Relaxed structures from a DFT study of B on Al's site in ScAl7N8 (Cm)

They can include metastable forms and reference structures, such as a clean host or a free molecule. Learned potentials proposed many of the starting structures, and made any amorphous part.

A periodic cell (27 Al, 1 B, 32 N and 4 Sc atoms, charge +1, net moment 1 μB), relaxed in HSE06:
64
Lattice="-5.0116 6.3218 5.4805 5.0116 6.3218 -5.4805 -5.0257 6.3218 -5.484" pbc="T T T"
Al 0.033 11.089 -8.263
N -0.506 12.88 -7.466
N -0.61 9.516 -7.433
Al -2.55 15.766 -7.35
Al -2.502 9.475 -7.344
Al -2.465 12.652 -7.339
Sc -5.027 6.34 -5.451
N -3.031 9.459 -5.48
Sc 0.023 9.488 -5.507
N 2.094 9.451 -5.487
Sc -4.996 12.627 -5.491
N -2.923 12.63 -5.509
Al -4.96 15.795 -5.47
N -2.999 15.79 -5.488
Al -4.983 9.452 -5.401
Al -2.422 7.868 -4.618
Al -2.443 11.06 -4.56
N -0.555 11.174 -4.551
N -0.545 7.793 -4.547
Al 2.522 7.892 -4.527
N -5.596 10.959 -4.514
Al -2.446 14.197 -4.546
N -5.581 14.299 -4.518
N -5.583 17.291 -4.534
N -5.581 7.959 -4.268
B -5.487 7.93 -2.772
Al 0 7.864 -2.76
Al -4.973 10.961 -2.777
Al 0.054 11.098 -2.763
N -3.072 4.712 -2.736
Al 0.048 4.713 -2.75
N 1.963 4.75 -2.737
N -2.77 7.899 -2.746
N 1.895 7.87 -2.741
N -3.065 11.027 -2.741
Al -4.981 14.231 -2.748
N -3.07 14.221 -2.741
N -5.618 9.25 -2.06
N -0.591 6.284 -1.942
Al -2.492 12.632 -1.861
N -0.599 12.638 -1.92
Al -2.421 3.133 -1.836
N -0.5 3.118 -1.787
Al -2.474 6.26 -1.833
Al -2.372 9.518 -1.819
N -0.47 9.487 -1.846
Al -7.437 12.616 -1.846
N -5.516 12.574 -1.845
Sc -5.013 9.433 -0.075
N -3.027 6.307 -0.009
Al -4.975 6.373 -0.024
N -2.947 9.472 -0.027
N -7.971 12.624 -0.023
Al -4.955 12.602 0.004
N -2.994 12.629 0.004
Al -2.453 4.712 0.927
Al -2.443 7.908 0.921
Al -2.448 11.026 0.929
Al -7.457 11.066 0.927
N -5.57 7.827 0.982
N -5.567 11.1 0.955
N -3.044 4.728 2.739
Al -4.95 7.869 2.744
N -3.036 7.87 2.74

A periodic cell (27 Al, 1 B, 32 N and 4 Sc atoms), relaxed in HSE06:
64
Lattice="-5.0116 6.3218 5.4805 5.0116 6.3218 -5.4805 -5.0257 6.3218 -5.484" pbc="T T T"
Al 0.022 11.097 -8.233
N -0.624 9.517 -7.408
N -0.47 12.832 -7.418
Al -2.519 9.495 -7.315
Al -2.407 12.689 -7.336
N -3.042 9.492 -5.459
Sc -0.002 9.474 -5.471
N 2.081 9.462 -5.461
N -2.941 12.651 -5.507
Al -4.991 15.803 -5.48
N -3.013 15.801 -5.495
Sc -5.043 6.343 -5.436
Al 0.025 6.322 -5.438
N 2.001 6.342 -5.449
Al -4.988 9.468 -5.389
N -0.642 7.812 -4.492
Al -2.537 7.888 -4.522
Al 2.597 7.92 -4.483
N -5.607 10.989 -4.5
Al -2.458 11.09 -4.549
N -0.566 11.176 -4.527
Al -2.466 14.211 -4.539
N -5.594 14.309 -4.505
N -5.605 17.289 -4.512
N -5.521 7.981 -4.28
B -4.967 7.96 -2.762
N -3.083 4.72 -2.729
Al 0.017 4.761 -2.723
N 1.944 4.775 -2.714
N -3.299 7.928 -2.734
Al 0.003 7.882 -2.741
N 1.897 7.89 -2.727
Al -4.981 10.991 -2.75
N -3.075 11.06 -2.735
Al 0.026 11.083 -2.737
Al -4.995 14.245 -2.733
N -3.081 14.239 -2.725
N -5.555 9.292 -2.037
Al -2.587 6.346 -1.859
N -0.686 6.332 -1.945
Al -7.482 9.44 -1.876
N -0.613 12.645 -1.909
N -0.515 3.146 -1.781
Al -2.437 3.158 -1.814
Al -2.502 9.47 -1.839
N -0.571 9.474 -1.844
Al -7.46 12.632 -1.817
N -5.536 12.608 -1.817
Al -2.507 12.647 -1.837
N -3.038 6.329 0.015
Sc 0.002 6.322 -0.024
Al -4.985 6.369 -0.017
Sc -5.031 9.454 -0.046
N -2.969 9.483 0.003
N -7.994 12.634 0.002
Al -2.466 4.734 0.941
Al -2.459 7.919 0.944
Al -2.469 11.046 0.945
Al -7.478 11.072 0.938
N -5.591 7.827 0.999
N -5.586 11.128 0.977
N -3.057 4.734 2.763
Al -4.971 7.883 2.759
N -3.056 7.889 2.764

A periodic cell (27 Al, 1 B, 32 N and 4 Sc atoms, charge -1, net moment 1 μB), relaxed in HSE06:
64
Lattice="-5.0116 6.3218 5.4805 5.0116 6.3218 -5.4805 -5.0257 6.3218 -5.484" pbc="T T T"
Al -0.006 10.981 -8.185
N -0.636 9.383 -7.423
Al -2.471 15.74 -7.357
Al -2.514 9.468 -7.341
Al -2.386 12.596 -7.283
N -0.572 12.369 -7.154
N -2.966 6.313 -5.466
Al 0.034 6.305 -5.455
N -3.001 9.503 -5.488
Sc -0.033 9.5 -5.485
N 2.051 9.466 -5.457
N -2.995 12.639 -5.46
Al -4.989 15.789 -5.452
N -3.01 15.788 -5.487
N 2.007 6.337 -5.434
Sc -5.039 6.356 -5.36
Al -4.947 9.516 -5.397
Al -0.004 12.594 -5.429
N -0.601 7.808 -4.509
Al -2.492 7.904 -4.549
Al 2.584 7.928 -4.465
N -5.636 11.027 -4.525
Al -2.459 11.089 -4.519
Al -2.471 14.19 -4.528
N -5.604 14.289 -4.506
N -5.614 17.263 -4.488
N -0.583 11.126 -4.402
N -5.533 8.057 -4.334
B -4.786 8.534 -3.087
N -3.276 8.017 -2.791
Al -4.955 11.005 -2.785
N -3.095 4.694 -2.737
N 1.896 4.735 -2.726
Al -0.017 4.752 -2.746
N 1.916 7.843 -2.697
Al 0.006 7.866 -2.743
N -3.054 11.084 -2.704
Al 0.032 11.068 -2.665
Al -4.989 14.18 -2.741
N -3.075 14.223 -2.712
N -5.563 9.365 -2.058
N -0.749 6.33 -1.986
Al -2.685 6.354 -1.875
Al -2.44 3.151 -1.807
N -0.524 3.155 -1.785
Al -2.472 9.495 -1.83
N -0.548 9.451 -1.806
Al -7.458 12.618 -1.812
N -5.538 12.586 -1.823
N -0.593 12.646 -1.842
Al -2.483 12.652 -1.809
Sc -0.037 6.328 -0.067
Sc -5.043 9.409 -0.07
N -3.059 6.323 0.024
N -2.974 9.47 0.001
Al -2.483 4.732 0.948
Al -2.472 7.904 0.945
Al -7.477 11.059 0.942
N -5.589 11.106 0.946
N -5.602 7.791 1.017
Al -2.478 11.032 0.956
N -3.062 4.721 2.782
Al -4.984 7.873 2.779
N -3.077 7.862 2.76

A periodic cell (27 Al, 1 B, 32 N and 4 Sc atoms, charge +1, net moment 1 μB), relaxed in HSE06:
64
Lattice="-5.0116 6.3218 5.4805 5.0116 6.3218 -5.4805 -5.0257 6.3218 -5.484" pbc="T T T"
Al 0.033 11.077 -8.233
N -0.621 9.514 -7.405
N -0.456 12.814 -7.407
Al -2.553 15.757 -7.367
Al -2.512 9.491 -7.32
Al -2.406 12.674 -7.332
N -3.01 6.32 -5.471
N -3.034 9.49 -5.453
Sc -0.005 9.482 -5.47
N 2.083 9.465 -5.457
N -2.934 12.653 -5.506
Al -4.989 15.814 -5.478
N -2.997 15.8 -5.502
Al 0.033 6.316 -5.441
N 2.018 6.345 -5.444
Sc -5.069 6.376 -5.414
Al -4.96 9.524 -5.413
N -0.63 7.805 -4.499
Al -2.517 7.886 -4.523
Al 2.524 7.926 -4.472
N -5.602 11.011 -4.509
Al -2.448 11.096 -4.548
N -0.563 11.179 -4.514
Al -2.461 14.208 -4.534
N -5.599 14.326 -4.506
N -5.599 17.31 -4.52
N -5.554 8.07 -4.187
Al -4.957 11.045 -2.784
N -3.078 4.708 -2.731
Al 0.023 4.749 -2.735
N 1.948 4.768 -2.717
B -4.905 7.873 -2.715
N -3.278 7.905 -2.724
Al -0.015 7.869 -2.741
N 1.877 7.872 -2.717
N -3.07 11.055 -2.729
Al 0.026 11.089 -2.727
Al -4.995 14.249 -2.735
N -3.079 14.233 -2.724
N -5.585 9.25 -2.165
N -0.678 6.315 -1.951
N -0.6 12.651 -1.887
Al -2.433 3.15 -1.814
N -0.509 3.14 -1.774
Al -2.57 6.32 -1.849
Al -2.482 9.469 -1.838
N -0.56 9.471 -1.842
Al -7.469 12.634 -1.812
N -5.539 12.601 -1.812
Al -2.498 12.649 -1.836
Sc -5.058 9.449 -0.084
N -3.033 6.328 0.017
Sc 0.006 6.349 -0.034
Al -4.97 6.361 0
N -2.999 9.485 -0.011
Al -2.465 4.74 0.94
Al -2.467 7.925 0.943
Al -2.475 11.037 0.944
Al -7.482 11.076 0.938
N -5.579 7.844 0.988
N -5.58 11.108 0.958
N -3.056 4.734 2.761
Al -4.962 7.886 2.757
N -3.053 7.887 2.764

A periodic cell (27 Al, 1 B, 32 N and 4 Sc atoms, charge -2), relaxed in HSE06:
64
Lattice="-5.0116 6.3218 5.4805 5.0116 6.3218 -5.4805 -5.0257 6.3218 -5.484" pbc="T T T"
Al -0.01 11.118 -7.973
N -0.634 13.12 -7.58
N -0.683 9.328 -7.478
Al -2.477 12.696 -7.353
Al -2.519 9.458 -7.33
Al -2.606 15.789 -7.341
Sc -0.04 9.676 -5.579
Al -0.021 12.469 -5.633
N -2.96 6.323 -5.465
Al 0.03 6.31 -5.463
N -3.064 9.482 -5.467
N 2.056 9.499 -5.496
N -2.958 12.629 -5.505
N -3.014 15.787 -5.46
N 1.989 6.314 -5.442
Al -5.009 9.492 -5.431
Al -4.981 15.82 -5.378
Sc -5.03 6.366 -5.292
N -0.532 7.843 -4.585
Al -2.411 7.908 -4.529
Al 2.434 7.945 -4.525
N -5.611 10.994 -4.514
Al -2.477 11.071 -4.507
Al -2.443 14.172 -4.541
N -5.59 14.281 -4.511
N -5.591 17.3 -4.401
N -5.672 8.084 -4.332
N -0.651 11.152 -4.294
N -3.05 4.727 -2.753
Al 0.031 4.72 -2.766
Al -0.107 7.906 -2.766
B -5.529 8.076 -2.834
Al -5.007 10.997 -2.763
N 1.938 4.747 -2.723
N -2.825 7.94 -2.739
N 1.805 7.915 -2.737
N -3.111 11.046 -2.688
Al -4.989 14.167 -2.746
N -3.064 14.204 -2.725
Al 0.023 11.098 -2.623
N -5.702 9.371 -2.08
N -0.597 6.272 -1.968
Al -2.504 6.34 -1.87
N -0.525 3.127 -1.817
Al -2.452 3.169 -1.835
Al -2.411 9.467 -1.819
Al -7.469 12.641 -1.811
N -5.552 12.565 -1.829
Al -2.492 12.627 -1.806
N -0.602 12.666 -1.78
N -0.494 9.508 -1.725
Sc -5.033 9.361 -0.101
N -2.987 6.338 0.001
Sc -0.007 6.32 -0.043
N -2.966 9.476 0.012
Al -2.481 4.75 0.925
Al -2.463 7.902 0.942
Al -7.46 11.067 0.94
N -5.562 11.073 0.924
N -5.58 7.743 0.964
Al -2.449 11.028 0.965
Al -4.994 7.836 2.743
N -3.076 4.764 2.765
N -3.095 7.863 2.752

A periodic cell (28 Al, 32 N and 4 Sc atoms), relaxed in DD-RSH-CAM:
64
Lattice="-5.0116 6.3218 5.4805 5.0116 6.3218 -5.4805 -5.0257 6.3218 -5.484" pbc="T T T"
Al 0.017 11.042 -8.217
N -0.636 9.483 -7.413
Al -2.523 9.483 -7.325
Al -2.448 12.644 -7.307
N -0.532 12.644 -7.305
Al -2.523 15.805 -7.325
N -2.963 6.322 -5.482
Al 0.023 6.322 -5.451
N 1.98 6.322 -5.464
Sc 5.007 6.322 -5.481
Al -4.995 9.483 -5.453
N -3.038 9.483 -5.465
Sc -0.012 9.483 -5.483
N 2.055 9.483 -5.48
N -2.963 12.644 -5.482
Al -4.995 15.805 -5.453
N -3.038 15.805 -5.465
N -0.587 7.814 -4.496
Al -2.47 7.886 -4.537
Al 2.548 7.918 -4.536
N -5.606 7.99 -4.498
N -5.606 10.975 -4.498
Al -2.47 11.079 -4.537
N -0.587 11.151 -4.496
Al -2.47 14.208 -4.537
N -5.606 14.312 -4.498
N -5.606 17.297 -4.498
N -3.083 4.727 -2.726
Al 0.024 4.763 -2.735
N 1.935 4.755 -2.724
Al -4.994 7.923 -2.737
N -3.084 7.916 -2.726
Al 0.024 7.881 -2.735
N 1.935 7.888 -2.724
Al -4.994 11.042 -2.737
N -3.084 11.049 -2.726
Al 0.024 11.084 -2.735
Al -4.994 14.245 -2.737
N -3.084 14.238 -2.726
N -0.629 6.322 -1.931
N -5.648 9.483 -1.933
N -0.629 12.644 -1.931
Al -2.441 3.161 -1.825
N -0.525 3.161 -1.823
Al -2.516 6.322 -1.843
Al -2.441 9.483 -1.825
N -0.525 9.483 -1.823
Al -7.46 12.644 -1.826
N -5.544 12.644 -1.825
Al -2.516 12.644 -1.843
Al -4.988 6.322 0.029
N -3.031 6.322 0.017
Sc -0.005 6.322 0
Sc -5.023 9.483 -0.002
N -2.956 9.483 0
Al -2.463 4.725 0.945
Al -2.463 7.918 0.945
Al -2.463 11.047 0.945
Al -7.482 11.079 0.943
N -5.599 7.814 0.984
N -5.599 11.151 0.984
Al -4.987 7.881 2.746
N -3.076 4.755 2.756
N -3.076 7.888 2.756

A periodic cell (27 Al, 1 B, 32 N and 4 Sc atoms, charge +2), relaxed in DD-RSH-CAM:
64
Lattice="-5.0116 6.3218 5.4805 5.0116 6.3218 -5.4805 -5.0257 6.3218 -5.484" pbc="T T T"
Al 0.056 11.035 -8.237
N -0.616 9.499 -7.401
N -0.423 12.775 -7.392
Al -2.638 15.736 -7.403
Al -2.506 9.474 -7.319
Al -2.406 12.654 -7.328
N -3.045 6.318 -5.456
Sc -0.014 9.482 -5.463
N -2.91 12.646 -5.503
Al -4.986 15.826 -5.478
N -2.964 15.79 -5.527
Al 0.04 6.294 -5.444
Sc -5.105 6.444 -5.355
N 2.051 6.358 -5.424
N -3.031 9.479 -5.436
N 2.079 9.467 -5.44
Al -4.936 9.606 -5.413
N -0.625 7.784 -4.507
Al -2.503 7.868 -4.52
N -5.601 11.07 -4.543
Al -2.434 11.096 -4.54
N -0.561 11.18 -4.494
Al -2.441 14.201 -4.532
N -5.599 14.348 -4.505
N -5.586 17.335 -4.529
Al 2.442 7.947 -4.433
N -5.61 8.313 -3.88
Al -4.941 11.08 -2.848
N -3.063 4.675 -2.735
Al 0.034 4.727 -2.747
N 1.959 4.75 -2.717
N -3.25 7.844 -2.697
Al -0.044 7.841 -2.742
N 1.83 7.838 -2.697
N -3.068 11.043 -2.721
Al 0.022 11.092 -2.71
Al -4.99 14.242 -2.738
N -3.07 14.216 -2.725
B -4.809 7.716 -2.631
N -5.634 9.12 -2.506
N -0.675 6.282 -1.963
Al -2.428 3.127 -1.802
Al -2.543 6.266 -1.832
Al -2.473 9.457 -1.828
N -0.559 9.459 -1.84
Al -7.482 12.622 -1.804
N -5.541 12.571 -1.811
Al -2.484 12.646 -1.824
N -0.585 12.651 -1.844
N -0.504 3.121 -1.749
Sc -5.088 9.425 -0.168
Sc 0.028 6.392 -0.06
Al -4.95 6.347 0.03
N -3.029 6.323 0.021
N -3.028 9.482 -0.019
Al -2.462 4.754 0.939
Al -2.469 7.924 0.943
Al -2.474 11.026 0.945
Al -7.472 11.066 0.932
N -5.564 11.068 0.932
N -5.556 7.857 0.982
N -3.062 4.726 2.758
Al -4.948 7.88 2.768
N -3.047 7.876 2.767

A periodic cell (27 Al, 1 B, 32 N and 4 Sc atoms, charge +1, net moment 1 μB), relaxed in DD-RSH-CAM:
64
Lattice="-5.0116 6.3218 5.4805 5.0116 6.3218 -5.4805 -5.0257 6.3218 -5.484" pbc="T T T"
Al 0.033 11.085 -8.266
N -0.511 12.88 -7.466
N -0.611 9.515 -7.432
Al -2.555 15.766 -7.351
Al -2.503 9.475 -7.345
Al -2.468 12.652 -7.34
N -3.03 9.458 -5.479
Sc 0.025 9.487 -5.507
N 2.095 9.451 -5.487
Sc -4.996 12.627 -5.492
N -2.923 12.63 -5.509
Al -4.962 15.795 -5.468
N -2.999 15.79 -5.487
Sc -5.026 6.339 -5.449
Al -4.983 9.454 -5.399
Al -2.416 7.868 -4.621
Al -2.441 11.061 -4.56
N -0.544 7.793 -4.546
Al 2.518 7.892 -4.527
N -5.597 10.959 -4.514
N -0.556 11.173 -4.549
Al -2.445 14.195 -4.546
N -5.582 14.299 -4.518
N -5.584 17.29 -4.533
N -5.586 7.959 -4.269
Al 0.047 4.715 -2.752
B -5.496 7.932 -2.773
Al 0.005 7.862 -2.762
Al -4.973 10.96 -2.781
Al 0.053 11.099 -2.762
Al -4.981 14.233 -2.751
N -3.072 4.713 -2.736
N 1.961 4.749 -2.737
N -2.761 7.9 -2.746
N 1.896 7.87 -2.741
N -3.065 11.027 -2.741
N -3.071 14.221 -2.741
N -5.623 9.25 -2.059
N -0.59 6.285 -1.943
Al -2.492 12.633 -1.861
N -0.599 12.639 -1.92
Al -2.419 3.133 -1.836
N -0.5 3.118 -1.787
Al -2.469 6.258 -1.832
Al -2.366 9.522 -1.817
N -0.469 9.486 -1.846
Al -7.436 12.616 -1.846
N -5.517 12.573 -1.845
Sc -5.013 9.431 -0.073
N -3.026 6.307 -0.01
Al -4.975 6.372 -0.019
N -2.946 9.472 -0.028
N -7.97 12.626 -0.022
Al -4.956 12.603 0.006
N -2.994 12.628 0.004
Al -2.451 4.711 0.928
Al -2.442 7.91 0.922
Al -2.447 11.024 0.929
Al -7.456 11.068 0.927
N -5.571 7.825 0.983
N -5.568 11.101 0.954
N -3.045 4.728 2.739
Al -4.952 7.868 2.742
N -3.038 7.87 2.74

A periodic cell (27 Al, 1 B, 32 N and 4 Sc atoms), relaxed in DD-RSH-CAM:
64
Lattice="-5.0116 6.3218 5.4805 5.0116 6.3218 -5.4805 -5.0257 6.3218 -5.484" pbc="T T T"
Al 0.023 11.091 -8.232
N -0.626 9.515 -7.407
N -0.474 12.826 -7.412
Al -2.519 9.497 -7.317
Al -2.408 12.689 -7.335
N -3.04 9.493 -5.46
Sc -0.001 9.475 -5.472
N 2.083 9.465 -5.462
N -2.94 12.653 -5.505
Al -4.994 15.805 -5.474
N -3.012 15.8 -5.493
Sc -5.039 6.341 -5.432
Al 0.025 6.322 -5.438
N 2.005 6.34 -5.448
Al -4.985 9.474 -5.389
N -0.639 7.811 -4.493
Al -2.533 7.89 -4.524
Al 2.59 7.922 -4.479
N -5.607 10.988 -4.5
Al -2.456 11.091 -4.549
N -0.568 11.173 -4.523
Al -2.464 14.211 -4.535
N -5.597 14.31 -4.504
N -5.605 17.289 -4.509
N -5.526 7.985 -4.285
B -4.969 7.965 -2.766
Al -4.98 10.991 -2.755
N -3.084 4.722 -2.73
Al 0.015 4.762 -2.731
N 1.942 4.775 -2.716
N -3.296 7.927 -2.736
Al -0.001 7.881 -2.743
N 1.892 7.888 -2.726
N -3.076 11.06 -2.736
Al 0.025 11.086 -2.733
Al -4.995 14.247 -2.735
N -3.083 14.238 -2.723
N -5.56 9.297 -2.037
Al -2.585 6.344 -1.858
N -0.682 6.332 -1.946
Al -7.49 9.437 -1.878
N -0.614 12.647 -1.906
N -0.515 3.146 -1.783
Al -2.435 3.159 -1.816
Al -2.498 9.473 -1.841
N -0.568 9.473 -1.842
Al -7.458 12.632 -1.819
N -5.538 12.608 -1.817
Al -2.507 12.646 -1.837
N -3.036 6.33 0.015
Sc 0.001 6.323 -0.024
Al -4.982 6.365 -0.009
Sc -5.029 9.448 -0.046
N -2.968 9.482 0
N -7.99 12.636 0.001
Al -2.464 4.734 0.942
Al -2.46 7.921 0.946
Al -2.467 11.043 0.945
Al -7.478 11.074 0.938
N -5.593 7.823 0.999
N -5.588 11.127 0.971
N -3.058 4.733 2.762
Al -4.974 7.881 2.757
N -3.059 7.889 2.765

A periodic cell (27 Al, 1 B, 32 N and 4 Sc atoms, charge -1, net moment 1 μB), relaxed in DD-RSH-CAM:
64
Lattice="-5.0116 6.3218 5.4805 5.0116 6.3218 -5.4805 -5.0257 6.3218 -5.484" pbc="T T T"
Al -0.007 10.976 -8.184
N -0.636 9.381 -7.422
Al -2.473 15.739 -7.359
Al -2.514 9.465 -7.343
Al -2.387 12.592 -7.281
N -0.577 12.356 -7.146
N -2.964 6.313 -5.467
Al 0.032 6.304 -5.454
N -2.998 9.503 -5.491
Sc -0.032 9.497 -5.484
N 2.052 9.467 -5.457
N -2.993 12.639 -5.458
N -3.009 15.788 -5.487
N 2.008 6.338 -5.433
Sc -5.035 6.357 -5.36
Al -4.945 9.521 -5.393
Al -0.006 12.59 -5.426
Al -4.991 15.79 -5.45
N -0.602 7.806 -4.507
Al -2.492 7.905 -4.55
Al 2.585 7.929 -4.462
N -5.639 11.03 -4.526
Al -2.459 11.088 -4.517
Al -2.47 14.189 -4.527
N -5.605 14.291 -4.506
N -5.614 17.265 -4.486
N -0.585 11.123 -4.401
N -5.534 8.061 -4.336
B -4.786 8.542 -3.092
N -3.276 8.02 -2.793
Al -4.953 11.005 -2.79
N -3.096 4.695 -2.736
N 1.896 4.732 -2.727
Al -0.016 4.751 -2.748
N 1.914 7.842 -2.696
Al 0.005 7.865 -2.743
N -3.054 11.088 -2.703
Al 0.029 11.07 -2.667
Al -4.99 14.182 -2.742
N -3.076 14.223 -2.711
N -5.564 9.369 -2.059
N -0.745 6.329 -1.985
Al -2.682 6.354 -1.875
Al -2.438 3.151 -1.807
N -0.524 3.154 -1.785
Al -2.472 9.498 -1.831
N -0.549 9.452 -1.805
Al -7.457 12.618 -1.813
N -5.538 12.586 -1.824
N -0.594 12.647 -1.841
Al -2.483 12.653 -1.809
Sc -0.035 6.329 -0.064
Sc -5.04 9.408 -0.072
N -3.06 6.323 0.024
N -2.973 9.47 0
Al -2.483 4.732 0.948
Al -2.471 7.904 0.944
Al -7.476 11.06 0.943
N -5.59 11.105 0.946
N -5.603 7.79 1.015
Al -2.476 11.031 0.956
N -3.064 4.721 2.781
Al -4.985 7.872 2.776
N -3.079 7.861 2.758

A periodic cell (27 Al, 1 B, 32 N and 4 Sc atoms, charge -2), relaxed in DD-RSH-CAM:
64
Lattice="-5.0116 6.3218 5.4805 5.0116 6.3218 -5.4805 -5.0257 6.3218 -5.484" pbc="T T T"
Al -0.008 11.115 -7.98
N -0.64 13.124 -7.581
N -0.684 9.327 -7.474
Al -2.479 12.697 -7.353
Al -2.519 9.458 -7.33
Al -2.611 15.79 -7.343
Sc -0.041 9.671 -5.577
Al -0.02 12.472 -5.627
N -2.96 6.323 -5.465
Al 0.029 6.31 -5.463
N -3.063 9.48 -5.465
N 2.055 9.498 -5.495
N -2.959 12.631 -5.503
N -3.014 15.788 -5.461
N 1.988 6.314 -5.444
Al -5.009 9.492 -5.426
Al -4.983 15.82 -5.378
Sc -5.031 6.366 -5.296
N -0.53 7.842 -4.584
Al -2.407 7.906 -4.526
Al 2.433 7.945 -4.525
N -5.611 10.993 -4.513
Al -2.475 11.072 -4.506
Al -2.443 14.173 -4.54
N -5.589 14.284 -4.51
N -5.593 17.3 -4.405
N -5.675 8.084 -4.332
N -0.652 11.147 -4.294
N -3.046 4.727 -2.754
Al 0.031 4.722 -2.767
Al -0.105 7.903 -2.766
B -5.54 8.079 -2.835
Al -5.008 10.996 -2.765
N 1.937 4.746 -2.724
N -2.809 7.939 -2.737
N 1.804 7.916 -2.738
N -3.112 11.045 -2.688
Al -4.992 14.17 -2.746
N -3.067 14.205 -2.724
Al 0.02 11.099 -2.625
N -5.707 9.373 -2.081
N -0.592 6.271 -1.967
Al -2.497 6.339 -1.87
N -0.525 3.127 -1.815
Al -2.45 3.17 -1.834
Al -2.405 9.465 -1.82
Al -7.469 12.64 -1.812
N -5.554 12.564 -1.83
Al -2.494 12.628 -1.808
N -0.605 12.666 -1.784
N -0.491 9.508 -1.726
Sc -5.032 9.363 -0.102
N -2.98 6.338 0.003
Sc -0.008 6.321 -0.04
N -2.965 9.475 0.01
Al -2.479 4.748 0.926
Al -2.46 7.903 0.943
Al -7.458 11.068 0.94
N -5.562 11.075 0.924
N -5.583 7.747 0.967
Al -2.449 11.026 0.964
Al -4.994 7.837 2.743
N -3.079 4.765 2.764
N -3.096 7.863 2.752

A periodic cell (27 Al, 1 B, 32 N and 4 Sc atoms, charge +1, net moment 1 μB), relaxed in DD-RSH-CAM:
64
Lattice="-5.0116 6.3218 5.4805 5.0116 6.3218 -5.4805 -5.0257 6.3218 -5.484" pbc="T T T"
Al 0.033 11.074 -8.234
N -0.622 9.514 -7.405
N -0.458 12.812 -7.405
Al -2.559 15.755 -7.369
Al -2.513 9.491 -7.321
Al -2.407 12.675 -7.332
N -3.006 6.32 -5.471
N -3.034 9.491 -5.453
Sc -0.004 9.483 -5.47
N 2.083 9.465 -5.457
N -2.934 12.653 -5.506
Al -4.991 15.814 -5.475
N -2.994 15.799 -5.502
Al 0.031 6.317 -5.44
N 2.02 6.346 -5.443
Sc -5.064 6.37 -5.414
Al -4.96 9.527 -5.411
N -0.63 7.806 -4.498
Al -2.516 7.886 -4.524
Al 2.524 7.928 -4.47
N -5.603 11.012 -4.51
Al -2.447 11.098 -4.547
N -0.565 11.179 -4.512
Al -2.459 14.207 -4.533
N -5.6 14.326 -4.506
N -5.6 17.307 -4.518
N -5.554 8.07 -4.187
Al -4.956 11.047 -2.79
N -3.079 4.709 -2.731
Al 0.021 4.751 -2.738
N 1.947 4.768 -2.717
B -4.904 7.871 -2.716
N -3.277 7.905 -2.724
Al -0.015 7.867 -2.742
N 1.875 7.871 -2.717
N -3.07 11.056 -2.729
Al 0.025 11.092 -2.726
N -3.08 14.233 -2.724
Al -4.995 14.252 -2.738
N -5.585 9.25 -2.167
N -0.679 6.316 -1.952
N -0.602 12.653 -1.887
Al -2.432 3.15 -1.814
N -0.51 3.141 -1.774
Al -2.57 6.318 -1.849
Al -2.48 9.47 -1.838
N -0.559 9.47 -1.842
Al -7.468 12.634 -1.813
N -5.539 12.601 -1.813
Al -2.498 12.651 -1.836
Sc -5.054 9.446 -0.077
N -3.032 6.327 0.017
Sc 0.006 6.35 -0.035
Al -4.969 6.36 0.005
N -2.997 9.485 -0.011
Al -2.464 4.739 0.94
Al -2.466 7.925 0.943
Al -2.473 11.037 0.945
Al -7.481 11.076 0.938
N -5.58 7.841 0.989
N -5.582 11.109 0.956
N -3.057 4.733 2.761
Al -4.963 7.886 2.756
N -3.055 7.887 2.764
